Relaxed structures: P21/c Ca3WO6(10-1) on Fd-3m Si(100)

2 cells of Ca3WO6(10-1) on 6 of Si(100), with [101] along [011]; the film is strained by −0.9% and −3.6% in the plane and +1.7% along its normal. The learned potential PET-MAD placed the film on the substrate, for up to three pairs of terminations. DFT then relaxed up to 6 Å on each side of the interface, with the rest of the substrate held and the rest of the film rigid, and the same atoms of each slab alone.

The interface (42 Ca, 12 H, 84 O, 102 Si and 14 W atoms), relaxed in r2SCAN+rVV10:
254
Lattice="7.6806 0 0 0 11.5209 0 0 0 57.6" pbc="T T F"
H 1.923 1.66 7.137
H 5.763 1.66 7.137
H 1.923 5.5 7.137
H 5.763 5.5 7.137
H 1.923 9.34 7.137
H 5.763 9.34 7.137
H 1.915 3.691 8.287
H 5.755 3.691 8.287
H 1.915 7.531 8.287
H 5.755 7.531 8.287
H 1.915 11.371 8.287
H 5.755 11.371 8.287
Si 1.92 2.223 8.511
Si 5.76 2.223 8.511
Si 1.92 6.063 8.511
Si 5.76 6.063 8.511
Si 1.92 9.904 8.511
Si 5.76 9.904 8.511
Si 3.839 1.896 9.802
Si 7.679 1.896 9.802
Si 3.839 5.736 9.802
Si 7.679 5.736 9.802
Si 3.839 9.576 9.802
Si 7.679 9.576 9.802
Si 0 3.818 11.158
Si 3.841 3.818 11.158
Si 0 7.658 11.158
Si 3.841 7.658 11.158
Si 0 11.498 11.158
Si 3.841 11.498 11.158
Si 1.92 0.002 12.514
Si 5.76 0.002 12.514
Si 1.92 3.842 12.514
Si 5.76 3.842 12.514
Si 1.92 7.683 12.514
Si 5.76 7.683 12.514
Si 1.92 1.92 13.869
Si 5.76 1.92 13.869
Si 1.92 5.76 13.869
Si 5.76 5.76 13.869
Si 1.92 9.601 13.869
Si 5.76 9.601 13.869
Si 0 1.92 15.226
Si 3.84 1.92 15.226
Si 0 5.76 15.226
Si 3.84 5.76 15.226
Si 0 9.601 15.226
Si 3.84 9.601 15.226
Si 0 0 16.584
Si 3.84 0 16.584
Si 0 3.84 16.584
Si 3.84 3.84 16.584
Si 0 7.681 16.584
Si 3.84 7.681 16.584
Si 1.92 0 17.942
Si 5.76 0 17.942
Si 1.92 3.84 17.942
Si 5.76 3.84 17.942
Si 1.92 7.681 17.942
Si 5.76 7.681 17.942
Si 1.92 1.92 19.3
Si 5.76 1.92 19.3
Si 1.92 5.76 19.3
Si 5.76 5.76 19.3
Si 1.92 9.601 19.3
Si 5.76 9.601 19.3
Si 0 1.92 20.658
Si 3.84 1.92 20.658
Si 0 5.76 20.658
Si 3.84 5.76 20.658
Si 0 9.601 20.658
Si 3.84 9.601 20.658
Si 0 0 22.015
Si 3.84 0 22.015
Si 0 3.84 22.015
Si 3.84 3.84 22.015
Si 0 7.681 22.015
Si 3.84 7.681 22.015
Si 1.92 0 23.373
Si 5.76 0 23.373
Si 1.92 3.84 23.373
Si 5.76 3.84 23.373
Si 1.92 7.681 23.373
Si 5.76 7.681 23.373
Si 1.92 1.92 24.731
Si 5.76 1.92 24.731
Si 1.92 5.76 24.731
Si 5.76 5.76 24.731
Si 1.92 9.601 24.731
Si 5.76 9.601 24.731
Si 3.854 9.584 26.04
Si 3.842 1.869 26.087
Si 7.674 1.978 26.091
Si 0 5.715 26.112
Si 3.837 5.806 26.104
Si 7.676 9.593 26.127
Si 7.661 0.073 27.412
Si 3.813 3.826 27.371
Si 3.893 11.434 27.437
Si 7.677 7.617 27.463
Si 3.881 7.76 27.482
Si 0.012 3.833 27.575
Si 1.921 11.474 28.701
Si 5.653 3.823 28.812
Si 1.922 7.768 28.798
Si 2.016 3.821 28.91
Si 5.804 7.737 28.898
Si 5.802 11.455 28.862
Si 2.581 1.756 30.049
Si 5.129 5.762 30.049
Si 2.58 5.867 30.039
Si 5.149 1.868 30.053
Si 1.286 9.688 30.061
Si 6.544 9.621 30.253
O 1.921 1.563 31.584
O 5.879 1.903 31.591
O 5.78 5.604 31.601
O 1.95 5.939 31.594
O 3.993 3.628 32.049
O 4.26 8.591 32.175
Ca 7.586 0.594 32.402
Ca 1.876 3.676 32.441
Ca 7.675 6.3 32.703
Ca 2.127 9.177 32.741
W 5.63 3.686 32.817
W 5.848 9.259 32.759
Ca 3.835 1.03 32.892
Ca 3.827 6.395 32.886
O 7.489 3.895 33.078
O 7.599 8.673 33.063
O 5.548 10.975 33.48
O 2.474 10.977 34.009
O 5.21 5.037 34.052
O 5.426 2.396 34.197
O 2.367 5.078 34.185
O 2.498 7.764 34.546
O 5.514 8.367 34.539
O 2.501 2.134 34.557
O 0.232 0.901 34.735
O 0.155 6.504 34.959
W 1.941 0.584 35.541
Ca 5.846 0.562 35.549
Ca 7.664 3.24 35.482
Ca 3.887 3.729 35.521
Ca 3.818 9.502 35.534
W 1.927 6.233 35.61
Ca 7.623 8.792 35.621
Ca 5.714 6.398 35.676
O 3.72 0.285 36.192
O 3.657 5.955 36.339
O 1.383 10.475 36.436
O 1.333 4.688 36.595
O 6.181 4.445 36.812
O 6.195 10.232 36.826
O 1.519 1.562 37.138
O 1.519 7.323 37.138
O 6.301 1.831 37.44
O 6.301 7.591 37.44
O 4.002 3.109 37.693
O 4.002 8.869 37.693
Ca 0.03 0.211 38.297
Ca 0.03 5.971 38.297
Ca 1.915 3.426 38.375
W 5.754 3.427 38.375
Ca 1.915 9.186 38.375
W 5.754 9.188 38.375
Ca 3.8 0.88 38.453
Ca 3.8 6.64 38.453
O 7.508 3.741 39.053
O 7.508 9.502 39.053
O 5.209 5.022 39.313
O 5.209 10.783 39.313
O 2.311 5.288 39.611
O 2.311 11.049 39.611
O 5.339 2.41 39.946
O 5.339 8.17 39.946
O 2.451 2.141 40.247
O 2.451 7.901 40.247
O 0.144 0.863 40.503
O 0.144 6.623 40.503
Ca 3.858 3.763 41.105
Ca 3.858 9.524 41.105
W 1.897 0.546 41.182
Ca 5.737 0.548 41.184
W 1.897 6.306 41.182
Ca 5.737 6.309 41.184
Ca 7.618 3.09 41.259
Ca 7.618 8.85 41.259
O 3.651 0.232 41.862
O 3.651 5.993 41.862
O 1.346 4.71 42.116
O 1.346 10.47 42.116
O 6.138 4.447 42.421
O 6.138 10.207 42.421
O 1.486 1.562 42.753
O 1.486 7.323 42.753
O 6.268 1.831 43.054
O 6.268 7.591 43.054
O 3.97 3.109 43.308
O 3.97 8.869 43.308
Ca 7.678 0.211 43.912
Ca 7.678 5.971 43.912
Ca 1.882 3.426 43.989
W 5.721 3.427 43.989
Ca 1.882 9.186 43.989
W 5.721 9.188 43.989
Ca 3.768 0.88 44.068
Ca 3.768 6.64 44.068
O 7.475 3.741 44.668
O 7.475 9.502 44.668
O 5.176 5.022 44.927
O 5.176 10.783 44.927
O 2.278 5.288 45.226
O 2.278 11.049 45.226
O 5.295 2.38 45.528
O 5.295 8.14 45.528
O 2.445 2.122 45.8
O 2.445 7.883 45.8
O 0.094 0.879 46.102
O 0.094 6.639 46.102
Ca 3.791 3.798 46.547
Ca 3.791 9.559 46.547
Ca 5.695 0.54 46.82
W 1.829 0.575 46.838
Ca 7.648 3.106 46.825
W 1.829 6.336 46.838
Ca 5.695 6.3 46.82
Ca 7.648 8.866 46.825
O 3.57 0.167 47.529
O 3.57 5.928 47.529
O 5.856 4.224 47.848
O 1.192 4.819 47.793
O 5.856 9.985 47.848
O 1.192 10.579 47.793
O 1.477 1.821 48.23
O 1.477 7.582 48.23
O 5.988 1.792 48.66
O 5.988 7.553 48.66
W 5.793 3.524 49.553
W 5.793 9.285 49.553
Ca 3.872 0.743 49.749
Ca 3.872 6.504 49.749
Ca 1.842 3.737 49.838
Ca 1.842 9.498 49.838
Ca 0.077 0.771 49.861
Ca 0.077 6.531 49.861
O 4.09 3.051 50.042
O 4.09 8.812 50.042
O 5.769 5.205 50.301
O 5.769 10.966 50.301
O 7.358 3.072 50.404
O 7.358 8.833 50.404
O 2.001 5.748 50.527
O 2.001 11.509 50.527

The strained slab of P21/c Ca3WO6(10-1) alone (42 Ca, 84 O and 14 W atoms), relaxed in r2SCAN+rVV10:
140
Lattice="7.6806 0 0 0 11.5209 0 0 0 32" pbc="T T F"
O 1.786 1.053 6.675
O 1.785 6.813 6.676
O 4.111 3.744 6.798
O 4.111 9.504 6.798
O 5.693 1.598 6.9
O 5.693 7.358 6.9
O 7.38 3.748 7.145
O 7.379 9.509 7.143
Ca 1.947 3.063 7.334
Ca 1.946 8.823 7.334
Ca 3.705 0.275 7.354
Ca 7.591 0.3 7.426
Ca 3.705 6.036 7.354
Ca 7.591 6.06 7.426
W 5.675 3.277 7.639
W 5.676 9.038 7.638
O 5.496 5.009 8.545
O 5.496 10.769 8.545
O 2.292 4.957 8.965
O 2.292 10.717 8.965
O 5.614 2.578 9.343
O 5.615 8.339 9.343
O 2.651 1.953 9.375
O 2.65 7.714 9.375
O 0.23 0.904 9.652
O 0.23 6.664 9.652
W 1.964 0.468 10.346
W 1.964 6.228 10.346
Ca 5.779 0.518 10.368
Ca 3.839 3.701 10.353
Ca 5.778 6.279 10.368
Ca 3.839 9.462 10.353
Ca 7.672 3.026 10.63
Ca 7.672 8.786 10.631
O 3.697 0.156 11.086
O 3.697 5.917 11.086
O 1.335 4.691 11.393
O 1.334 10.451 11.393
O 6.175 4.431 11.651
O 6.175 10.191 11.651
O 1.516 1.518 11.956
O 1.516 7.279 11.956
O 6.299 1.787 12.257
O 6.299 7.548 12.257
O 4 3.065 12.511
O 4 8.825 12.511
Ca 0.028 0.167 13.115
Ca 0.028 5.928 13.115
Ca 1.913 3.382 13.193
W 5.752 3.384 13.192
Ca 1.913 9.142 13.193
W 5.752 9.144 13.192
Ca 3.798 0.836 13.271
Ca 3.798 6.596 13.271
O 7.506 3.698 13.871
O 7.506 9.458 13.871
O 5.207 4.978 14.13
O 5.207 10.739 14.13
O 2.309 5.245 14.429
O 2.309 11.005 14.429
O 5.337 2.366 14.763
O 5.337 8.126 14.763
O 2.448 2.097 15.065
O 2.448 7.857 15.065
O 0.142 0.819 15.32
O 0.142 6.579 15.32
Ca 3.856 3.719 15.923
Ca 3.856 9.48 15.923
W 1.895 0.502 15.999
Ca 5.735 0.504 16.002
W 1.895 6.263 15.999
Ca 5.735 6.265 16.002
Ca 7.616 3.046 16.076
Ca 7.616 8.806 16.076
O 3.649 0.189 16.68
O 3.649 5.949 16.68
O 1.343 4.666 16.933
O 1.343 10.426 16.933
O 6.136 4.403 17.238
O 6.136 10.163 17.238
O 1.484 1.518 17.57
O 1.484 7.279 17.57
O 6.266 1.787 17.871
O 6.266 7.548 17.871
O 3.967 3.065 18.125
O 3.967 8.825 18.125
Ca 7.676 0.167 18.729
Ca 7.676 5.928 18.729
Ca 1.88 3.382 18.807
W 5.719 3.384 18.807
Ca 1.88 9.142 18.807
W 5.719 9.144 18.807
Ca 3.766 0.836 18.885
Ca 3.766 6.596 18.885
O 7.473 3.698 19.485
O 7.473 9.458 19.485
O 5.174 4.978 19.744
O 5.174 10.739 19.744
O 2.276 5.245 20.043
O 2.276 11.005 20.043
O 5.293 2.336 20.345
O 5.293 8.096 20.345
O 2.443 2.078 20.618
O 2.443 7.839 20.618
O 0.092 0.835 20.92
O 0.092 6.595 20.92
Ca 3.789 3.755 21.364
Ca 3.789 9.515 21.364
Ca 5.692 0.496 21.638
Ca 7.646 3.062 21.643
Ca 5.692 6.256 21.638
Ca 7.646 8.822 21.643
W 1.827 0.531 21.656
W 1.827 6.292 21.656
O 3.568 0.123 22.346
O 3.568 5.884 22.346
O 1.19 4.775 22.61
O 1.19 10.535 22.61
O 5.854 4.18 22.665
O 5.854 9.941 22.665
O 1.475 1.778 23.047
O 1.475 7.538 23.047
O 5.986 1.749 23.477
O 5.986 7.509 23.477
W 5.791 3.48 24.37
W 5.791 9.241 24.37
Ca 3.87 0.7 24.567
Ca 3.87 6.46 24.567
Ca 0.075 0.727 24.678
Ca 1.84 3.693 24.655
Ca 0.075 6.487 24.678
Ca 1.84 9.454 24.655
O 4.087 3.007 24.86
O 4.087 8.768 24.86
O 5.767 5.162 25.119
O 5.767 10.922 25.119
O 7.356 3.028 25.221
O 7.356 8.789 25.221
O 1.999 5.705 25.344
O 1.999 11.465 25.344

The interface (42 Ca, 12 H, 84 O, 102 Si and 14 W atoms), relaxed in r2SCAN+rVV10:
254
Lattice="7.6806 0 0 0 11.5209 0 0 0 57.6" pbc="T T F"
H 1.923 1.66 6.822
H 5.763 1.66 6.822
H 1.923 5.5 6.822
H 5.763 5.5 6.822
H 1.923 9.34 6.822
H 5.763 9.34 6.822
H 1.915 3.691 7.972
H 5.755 3.691 7.972
H 1.915 7.531 7.972
H 5.755 7.531 7.972
H 1.915 11.371 7.972
H 5.755 11.371 7.972
Si 1.92 2.223 8.196
Si 5.76 2.223 8.196
Si 1.92 6.063 8.196
Si 5.76 6.063 8.196
Si 1.92 9.904 8.196
Si 5.76 9.904 8.196
Si 3.839 1.896 9.487
Si 7.679 1.896 9.487
Si 3.839 5.736 9.487
Si 7.679 5.736 9.487
Si 3.839 9.576 9.487
Si 7.679 9.576 9.487
Si 0 3.818 10.843
Si 3.841 3.818 10.843
Si 0 7.658 10.843
Si 3.841 7.658 10.843
Si 0 11.498 10.843
Si 3.841 11.498 10.843
Si 1.92 0.002 12.199
Si 5.76 0.002 12.199
Si 1.92 3.842 12.199
Si 5.76 3.842 12.199
Si 1.92 7.683 12.199
Si 5.76 7.683 12.199
Si 1.92 1.92 13.554
Si 5.76 1.92 13.554
Si 1.92 5.76 13.554
Si 5.76 5.76 13.554
Si 1.92 9.601 13.554
Si 5.76 9.601 13.554
Si 0 1.92 14.912
Si 3.84 1.92 14.912
Si 0 5.76 14.912
Si 3.84 5.76 14.912
Si 0 9.601 14.912
Si 3.84 9.601 14.912
Si 0 0 16.27
Si 3.84 0 16.27
Si 0 3.84 16.27
Si 3.84 3.84 16.27
Si 0 7.681 16.27
Si 3.84 7.681 16.27
Si 1.92 0 17.627
Si 5.76 0 17.627
Si 1.92 3.84 17.627
Si 5.76 3.84 17.627
Si 1.92 7.681 17.627
Si 5.76 7.681 17.627
Si 1.92 1.92 18.985
Si 5.76 1.92 18.985
Si 1.92 5.76 18.985
Si 5.76 5.76 18.985
Si 1.92 9.601 18.985
Si 5.76 9.601 18.985
Si 0 1.92 20.343
Si 3.84 1.92 20.343
Si 0 5.76 20.343
Si 3.84 5.76 20.343
Si 0 9.601 20.343
Si 3.84 9.601 20.343
Si 0 0 21.701
Si 3.84 0 21.701
Si 0 3.84 21.701
Si 3.84 3.84 21.701
Si 0 7.681 21.701
Si 3.84 7.681 21.701
Si 1.92 0 23.058
Si 5.76 0 23.058
Si 1.92 3.84 23.058
Si 5.76 3.84 23.058
Si 1.92 7.681 23.058
Si 5.76 7.681 23.058
Si 1.92 1.92 24.416
Si 5.76 1.92 24.416
Si 1.92 5.76 24.416
Si 5.76 5.76 24.416
Si 1.92 9.601 24.416
Si 5.76 9.601 24.416
Si 3.83 1.911 25.744
Si 3.854 5.768 25.68
Si 3.839 9.599 25.735
Si 7.671 5.765 25.827
Si 0.004 1.913 25.853
Si 7.679 9.598 25.859
Si 3.875 3.884 26.994
Si 3.943 7.648 27.016
Si 3.812 11.504 27.087
Si 7.672 3.86 27.228
Si 7.663 7.66 27.264
Si 7.677 11.511 27.289
Si 2.034 3.926 28.433
Si 2.077 7.605 28.395
Si 5.637 0.012 28.54
Si 5.66 3.851 28.489
Si 5.675 7.629 28.616
Si 1.997 11.517 28.642
Si 2.728 2.051 29.627
Si 2.739 9.451 29.644
Si 5.124 1.968 29.773
Si 2.729 5.791 29.765
Si 5.175 5.662 29.934
Si 5.201 9.608 29.881
O 2.166 2.564 31.123
O 2.093 8.98 31.151
O 2.188 5.886 31.392
O 0.059 7.293 31.773
Ca 0.231 10.392 31.806
O 2.309 11.514 32.075
O 0.025 1.106 32.237
Ca 5.627 7.536 32.3
Ca 3.504 4.186 32.434
Ca 7.573 4.905 32.395
Ca 5.636 1.693 32.627
W 1.683 7.58 32.574
Ca 3.812 10.017 32.574
W 1.738 1.591 32.786
O 3.53 7.742 33.028
O 3.562 2.059 33.31
O 1.251 3.425 33.389
O 1.153 9.053 33.559
O 5.997 9.468 33.648
O 6.039 3.664 33.681
O 1.353 6.449 33.989
O 6.089 6.285 34.276
O 5.998 0.558 34.535
O 1.478 0.984 34.527
O 3.821 4.982 34.586
O 3.785 10.593 34.717
Ca 7.422 2.178 35.315
Ca 1.763 4.606 35.319
W 5.576 4.689 35.257
Ca 7.455 7.829 35.277
Ca 1.67 10.438 35.339
W 5.6 10.402 35.285
Ca 3.65 7.223 35.361
Ca 3.653 1.379 35.481
O 7.339 4.441 35.944
O 7.31 10.046 36.012
O 5.099 3.065 36.191
O 5.088 8.744 36.215
O 2.123 8.527 36.542
O 2.166 2.828 36.618
O 5.146 5.645 36.883
O 5.146 11.406 36.883
O 2.248 0.154 37.184
O 2.248 5.914 37.184
O 7.63 1.431 37.438
O 7.63 7.192 37.438
Ca 3.658 4.294 38.042
Ca 3.658 10.055 38.042
Ca 5.543 1.748 38.12
W 1.701 1.75 38.12
W 1.701 7.511 38.12
Ca 5.543 7.509 38.12
Ca 7.428 4.963 38.198
Ca 7.428 10.723 38.198
O 3.455 2.064 38.798
O 3.455 7.825 38.798
O 1.156 3.345 39.057
O 1.156 9.105 39.057
O 5.939 3.611 39.356
O 5.939 9.372 39.356
O 1.286 0.732 39.69
O 1.286 6.493 39.69
O 6.078 0.464 39.992
O 6.078 6.224 39.992
O 3.772 4.946 40.248
O 3.772 10.706 40.248
Ca 7.486 2.086 40.85
Ca 7.486 7.846 40.85
Ca 1.684 4.631 40.929
W 5.525 4.629 40.927
Ca 1.684 10.392 40.929
W 5.525 10.389 40.927
Ca 3.566 1.413 41.003
Ca 3.566 7.173 41.003
O 7.279 4.316 41.607
O 7.279 10.076 41.607
O 4.973 3.032 41.861
O 4.973 8.793 41.861
O 2.085 2.769 42.166
O 2.085 8.53 42.166
O 5.114 5.645 42.497
O 5.114 11.406 42.497
O 2.215 0.154 42.798
O 2.215 5.914 42.798
O 7.597 1.431 43.052
O 7.597 7.192 43.052
Ca 5.51 1.748 43.734
W 1.668 1.75 43.734
Ca 3.625 4.294 43.656
W 1.668 7.511 43.734
Ca 5.51 7.509 43.734
Ca 3.625 10.055 43.656
Ca 7.395 4.963 43.812
Ca 7.395 10.723 43.812
O 3.422 2.064 44.412
O 3.422 7.825 44.412
O 1.123 3.345 44.671
O 1.123 9.105 44.671
O 5.906 3.611 44.97
O 5.906 9.372 44.97
O 1.239 0.713 45.269
O 1.239 6.473 45.269
O 6.018 0.47 45.703
O 6.018 6.23 45.703
O 3.754 4.949 45.902
O 3.754 10.71 45.902
Ca 1.658 4.601 46.466
W 5.504 4.598 46.547
Ca 1.658 10.362 46.466
W 5.504 10.358 46.547
Ca 3.408 1.432 46.625
Ca 7.534 2.058 46.551
Ca 3.408 7.193 46.625
Ca 7.534 7.818 46.551
O 7.267 4.306 47.152
O 7.267 10.066 47.152
O 4.953 2.957 47.442
O 4.953 8.717 47.442
O 1.996 2.788 47.74
O 1.996 8.549 47.74
O 2.072 0.173 48.309
O 5.143 5.432 48.315
O 2.072 5.934 48.309
O 5.143 11.193 48.315
O 7.495 1.515 48.733
O 7.495 7.275 48.733
Ca 3.29 4.241 49.091
Ca 3.29 10.001 49.091
Ca 5.408 1.665 49.207
Ca 7.678 5.011 49.233
Ca 5.408 7.426 49.207
Ca 7.678 10.772 49.233
W 1.613 1.77 49.546
W 1.613 7.53 49.546
O 3.423 2.079 49.982
O 3.423 7.84 49.982
O 1.163 3.407 50.207
O 1.163 9.168 50.207
O 1.128 0.596 50.79
O 1.128 6.357 50.79

The strained slab of P21/c Ca3WO6(10-1) alone (42 Ca, 84 O and 14 W atoms), relaxed in r2SCAN+rVV10:
140
Lattice="7.6806 0 0 0 11.5209 0 0 0 33.6" pbc="T T F"
O 2.058 2.897 6.968
O 2.004 8.819 7.01
O 2.3 5.913 7.429
O 2.357 0.068 7.479
O 7.67 1.149 7.749
O 7.636 7.163 7.74
Ca 0.37 10.371 7.942
W 1.756 1.643 8.207
W 1.774 7.465 8.196
Ca 3.357 4.191 8.404
Ca 5.712 1.701 8.516
Ca 3.53 10.004 8.466
Ca 0.053 4.978 8.61
Ca 5.711 7.647 8.592
O 3.609 1.976 8.892
O 3.593 7.78 8.906
O 5.949 9.78 9.237
O 1.312 3.338 9.403
O 5.973 3.727 9.436
O 1.284 9.05 9.46
O 1.416 6.468 9.925
O 1.478 0.803 9.996
O 6.169 6.271 10.242
O 6.011 0.678 10.426
O 3.829 4.977 10.476
O 3.792 10.671 10.554
Ca 3.565 1.436 11.123
Ca 0.003 2.106 11.082
Ca 3.538 7.222 11.14
Ca 0.001 7.831 11.116
W 5.592 10.476 11.113
Ca 1.759 4.649 11.219
W 5.563 4.64 11.151
Ca 1.679 10.455 11.17
O 7.325 4.324 11.797
O 7.299 10.072 11.795
O 5.102 8.759 11.896
O 5.014 3.06 12.04
O 2.145 2.784 12.424
O 2.129 8.546 12.419
O 5.155 5.635 12.722
O 5.155 11.396 12.722
O 2.256 0.143 13.023
O 2.256 5.904 13.023
O 7.638 1.421 13.277
O 7.638 7.182 13.277
Ca 3.666 4.284 13.881
Ca 3.666 10.044 13.881
W 1.71 1.74 13.958
Ca 5.551 1.738 13.958
Ca 7.437 4.953 14.036
W 1.71 7.5 13.958
Ca 5.551 7.499 13.958
Ca 7.437 10.713 14.036
O 3.463 2.054 14.636
O 3.463 7.814 14.636
O 1.165 3.335 14.896
O 1.165 9.095 14.896
O 5.947 3.601 15.194
O 5.947 9.361 15.194
O 1.295 0.722 15.529
O 1.295 6.483 15.529
O 6.087 0.454 15.83
O 6.087 6.214 15.83
O 3.78 4.936 16.086
O 3.78 10.696 16.086
Ca 7.494 2.076 16.688
Ca 7.494 7.836 16.688
Ca 3.574 1.402 16.842
Ca 1.692 4.621 16.768
W 5.533 4.619 16.765
Ca 3.574 7.163 16.842
Ca 1.692 10.382 16.768
W 5.533 10.379 16.765
O 7.287 4.305 17.445
O 7.287 10.066 17.445
O 4.982 3.022 17.699
O 4.982 8.783 17.699
O 2.093 2.759 18.004
O 2.093 8.52 18.004
O 5.122 5.635 18.336
O 5.122 11.396 18.336
O 2.224 0.143 18.637
O 2.224 5.904 18.637
O 7.606 1.421 18.891
O 7.606 7.182 18.891
Ca 3.634 4.284 19.495
Ca 3.634 10.044 19.495
W 1.677 1.74 19.572
Ca 5.519 1.738 19.573
W 1.677 7.5 19.572
Ca 5.519 7.499 19.573
Ca 7.404 4.953 19.651
Ca 7.404 10.713 19.651
O 3.431 2.054 20.251
O 3.431 7.814 20.251
O 1.132 3.335 20.51
O 1.132 9.095 20.51
O 5.914 3.601 20.809
O 5.914 9.361 20.809
O 1.247 0.703 21.107
O 1.247 6.463 21.107
O 6.026 0.46 21.542
O 6.026 6.22 21.542
O 3.763 4.939 21.741
O 3.763 10.7 21.741
Ca 1.667 4.591 22.305
Ca 1.667 10.351 22.305
Ca 7.542 2.048 22.39
W 5.512 4.588 22.385
Ca 7.542 7.808 22.39
W 5.512 10.348 22.385
Ca 3.416 1.422 22.464
Ca 3.416 7.182 22.464
O 7.275 4.295 22.991
O 7.275 10.056 22.991
O 4.962 2.947 23.281
O 4.962 8.707 23.281
O 2.005 2.778 23.579
O 2.005 8.539 23.579
O 2.08 0.163 24.148
O 2.08 5.923 24.148
O 5.152 5.422 24.154
O 5.152 11.183 24.154
O 7.504 1.505 24.571
O 7.504 7.265 24.571
Ca 3.299 4.231 24.929
Ca 3.299 9.991 24.929
Ca 5.417 1.655 25.046
Ca 5.417 7.415 25.046
Ca 0.006 5.001 25.072
Ca 0.006 10.762 25.072
W 1.622 1.76 25.385
W 1.622 7.52 25.385
O 3.432 2.069 25.821
O 3.432 7.829 25.821
O 1.171 3.397 26.045
O 1.171 9.158 26.045
O 1.137 0.586 26.629
O 1.137 6.347 26.629
